Relaxed structures: F-43m VFeSb(100) on Pm-3m BaSnO3(100)

2 cells of VFeSb(100) on 2 of BaSnO3(100), with [001] along [011]; the film is strained by +1.6% and +1.6% in the plane and −0.9% along its normal. The learned potential PET-MAD placed the film on the substrate, for up to three pairs of terminations. DFT then relaxed up to 6 Å on each side of the interface, with the rest of the substrate held and the rest of the film rigid, and the same atoms of each slab alone.

The interface (10 Ba, 16 Fe, 30 O, 16 Sb, 10 Sn and 16 V atoms), relaxed in r2SCAN+rVV10:
98
Lattice="4.1233 4.1233 0 -4.1233 4.1233 0 0 0 56" pbc="T T F"
O 2.059 2.06 6.716
O 2.059 6.183 6.716
Ba -4.122 4.122 6.84
Ba 0.001 4.122 6.84
O 0 2.06 8.776
O -2.061 4.122 8.777
O 2.062 4.122 8.777
Sn -2.063 6.183 8.755
O 0 6.183 8.776
Sn 2.061 6.183 8.755
O -2.063 2.062 10.826
O 2.061 2.062 10.826
Ba -0.003 4.12 10.855
Ba 4.121 4.12 10.855
Sn -2.062 2.062 12.889
O 0 2.062 12.889
Sn 2.062 2.062 12.889
O -2.062 4.123 12.889
O 2.062 4.123 12.889
O 0 6.185 12.889
Ba 0 0 14.95
O -2.062 2.062 14.95
O 2.062 2.062 14.95
Ba 0 4.123 14.95
Sn -2.062 2.062 17.012
O 0 2.062 17.012
Sn 2.062 2.062 17.012
O -2.062 4.123 17.012
O 2.062 4.123 17.012
O 0 6.185 17.012
Ba 0 0 19.074
O -2.062 2.062 19.074
O 2.062 2.062 19.074
Ba 0 4.123 19.074
O 2.067 4.112 21.144
Sn -2.051 6.187 21.131
O -0.003 6.177 21.056
Sn 2.058 6.177 21.142
O 0.011 2.046 21.186
O -2.058 4.128 21.188
Ba 0.01 8.222 23.124
Ba 0.008 4.152 23.152
O 1.93 6.138 23.193
O -1.897 6.238 23.233
O 0.048 1.955 24.81
Sn 1.946 2.172 25.314
Sn -1.971 2.147 25.413
O -0.228 5.809 25.412
O 1.787 4.117 25.916
O -2.374 4.749 26.624
Fe 0.013 4.736 27.022
V 1.766 4.689 28.107
Sb -0.294 2.525 28.31
V -2.097 4.724 28.378
Sb -0.25 6.896 28.375
Fe 1.79 2.468 29.705
Fe -2.318 2.578 29.762
Sb 1.757 4.578 31.102
V -0.32 2.538 31.151
Sb -2.373 4.605 31.193
V -0.285 6.641 31.166
Fe -0.304 0.466 32.574
Fe -0.304 4.59 32.574
Sb -0.304 2.528 33.995
V -2.365 4.588 33.995
V 1.758 4.588 33.995
Sb -0.304 6.652 33.995
Fe -2.366 2.528 35.417
Fe 1.758 2.528 35.417
V -0.304 2.527 36.838
Sb -2.365 4.59 36.838
Sb 1.758 4.59 36.838
V -0.304 6.65 36.838
Fe -0.304 0.466 38.26
Fe -0.304 4.59 38.26
Sb -0.304 2.528 39.681
V -2.365 4.588 39.681
V 1.758 4.588 39.681
Sb -0.304 6.652 39.681
Fe -2.366 2.528 41.103
Fe 1.758 2.528 41.103
V -0.304 2.527 42.524
Sb -2.365 4.59 42.524
Sb 1.758 4.59 42.524
V -0.304 6.65 42.524
Fe -0.304 0.466 43.946
Fe -0.304 4.59 43.946
Sb -0.3 2.526 45.328
Sb -0.302 6.653 45.328
V -2.36 4.589 45.419
V 1.76 4.59 45.418
Fe -2.363 2.531 46.786
Fe 1.759 2.53 46.787
V -0.302 2.223 48.03
V -0.298 6.959 48.03
Sb -2.066 4.596 48.369
Sb 1.462 4.594 48.37
Fe -0.301 0.468 49.287

The strained slab of F-43m VFeSb(100) alone (16 Fe, 16 Sb and 16 V atoms), relaxed in r2SCAN+rVV10:
48
Lattice="4.1233 4.1233 0 -4.1233 4.1233 0 0 0 35.84" pbc="T T F"
Fe -0.13 4.579 6.929
Sb -0.27 2.217 7.809
Sb -0.27 6.941 7.809
V 1.444 4.579 8.144
V -2.025 4.579 8.171
Fe -2.322 2.548 9.394
Fe 1.801 2.484 9.394
V -0.259 2.522 10.748
V -0.258 6.633 10.749
Sb -2.331 4.578 10.873
Sb 1.815 4.577 10.851
Fe -0.259 0.452 12.235
Fe -0.259 4.575 12.235
Sb -0.259 2.514 13.656
V -2.321 4.574 13.656
V 1.803 4.574 13.656
Sb -0.259 6.637 13.656
Fe -2.321 2.514 15.078
Fe 1.803 2.514 15.078
V -0.259 2.512 16.499
Sb -2.321 4.575 16.499
Sb 1.803 4.575 16.499
V -0.259 6.636 16.499
Fe -0.259 0.452 17.921
Fe -0.259 4.575 17.921
Sb -0.259 2.514 19.342
V -2.321 4.574 19.342
V 1.803 4.574 19.342
Sb -0.259 6.637 19.342
Fe -2.321 2.514 20.764
Fe 1.803 2.514 20.764
V -0.259 2.512 22.185
Sb -2.321 4.575 22.185
Sb 1.803 4.575 22.185
V -0.259 6.636 22.185
Fe -0.259 0.452 23.607
Fe -0.259 4.575 23.607
Sb -0.255 2.512 24.99
Sb -0.257 6.639 24.989
V -2.315 4.574 25.08
V 1.805 4.575 25.079
Fe -2.318 2.517 26.448
Fe 1.804 2.516 26.448
V -0.257 2.209 27.691
V -0.254 6.945 27.691
Sb -2.021 4.581 28.03
Sb 1.507 4.58 28.031
Fe -0.256 0.453 28.948

The interface (10 Ba, 16 Fe, 30 O, 16 Sb, 10 Sn and 16 V atoms), relaxed in r2SCAN+rVV10:
98
Lattice="4.1233 4.1233 0 -4.1233 4.1233 0 0 0 56" pbc="T T F"
O -0.001 2.059 6.675
Sn 2.06 2.06 6.693
O -2.059 4.122 6.675
O 2.064 4.122 6.675
O -0.001 6.182 6.675
Sn 2.06 6.184 6.693
Ba -0.002 4.12 8.666
O -2.062 6.184 8.72
O 2.062 6.184 8.72
Ba -0.002 8.243 8.666
O 0.001 2.061 10.776
O -2.059 4.122 10.776
O 2.064 4.122 10.776
Sn -2.061 6.183 10.781
O 0.001 6.184 10.776
Sn 2.062 6.183 10.781
Ba 0 0 12.836
O -2.062 2.062 12.836
O 2.062 2.062 12.836
Ba 0 4.123 12.836
Sn -2.062 2.062 14.898
O 0 2.062 14.898
Sn 2.062 2.062 14.898
O -2.062 4.123 14.898
O 2.062 4.123 14.898
O 0 6.185 14.898
Ba 0 0 16.959
O -2.062 2.062 16.959
O 2.062 2.062 16.959
Ba 0 4.123 16.959
Sn -2.062 2.062 19.021
O 0 2.062 19.021
Sn 2.062 2.062 19.021
O -2.062 4.123 19.021
O 2.062 4.123 19.021
O 0 6.185 19.021
Ba 0 0.001 21.057
O -2.061 2.062 21.063
O 2.062 2.063 21.103
Ba 0 4.124 21.057
Sn -2.062 2.063 23.113
O -2.061 4.098 23.143
O 2.062 4.151 23.144
O -0.027 2.063 23.154
Sn 2.062 2.063 23.162
O 0.028 6.186 23.154
Ba 0 0.003 25.126
O 2.062 2.063 25.142
Ba 0 4.125 25.126
O -2.062 2.065 25.296
Fe -2.063 2.067 27.125
Sb 2.06 3.82 28.247
Sb -2.063 4.439 28.246
V -0.441 2.068 28.621
V 0.436 6.191 28.62
Fe -0.001 0.007 29.818
Fe -0.001 4.131 29.818
V -2.062 4.106 31.169
V 2.061 4.155 31.168
Sb 0.02 2.069 31.297
Sb -0.022 6.192 31.297
Fe -2.062 2.07 32.667
Fe 2.061 2.07 32.667
V -0.001 2.068 34.088
Sb -2.062 4.131 34.088
Sb 2.061 4.131 34.088
V -0.001 6.192 34.088
Fe -0.001 0.008 35.51
Fe -0.001 4.131 35.51
Sb 0 2.07 36.931
V -2.062 4.13 36.931
V 2.061 4.13 36.931
Sb 0 6.193 36.931
Fe -2.062 2.07 38.353
Fe 2.061 2.07 38.353
V -0.001 2.068 39.774
Sb -2.062 4.131 39.774
Sb 2.061 4.131 39.774
V -0.001 6.192 39.774
Fe -0.001 0.008 41.196
Fe -0.001 4.131 41.196
Sb 0 2.07 42.617
V -2.062 4.13 42.617
V 2.061 4.13 42.617
Sb 0 6.193 42.617
Fe -2.062 2.07 44.039
Fe 2.061 2.07 44.039
Sb -2.06 4.133 45.421
Sb 2.064 4.13 45.421
V 0.002 2.07 45.511
V 0.005 6.192 45.512
Fe 0.001 0.01 46.88
Fe 0.002 4.134 46.879
V 2.063 3.827 48.123
V -2.057 4.439 48.123
Sb -0.297 2.074 48.463
Sb 0.299 6.199 48.462
Fe 2.064 2.071 49.38
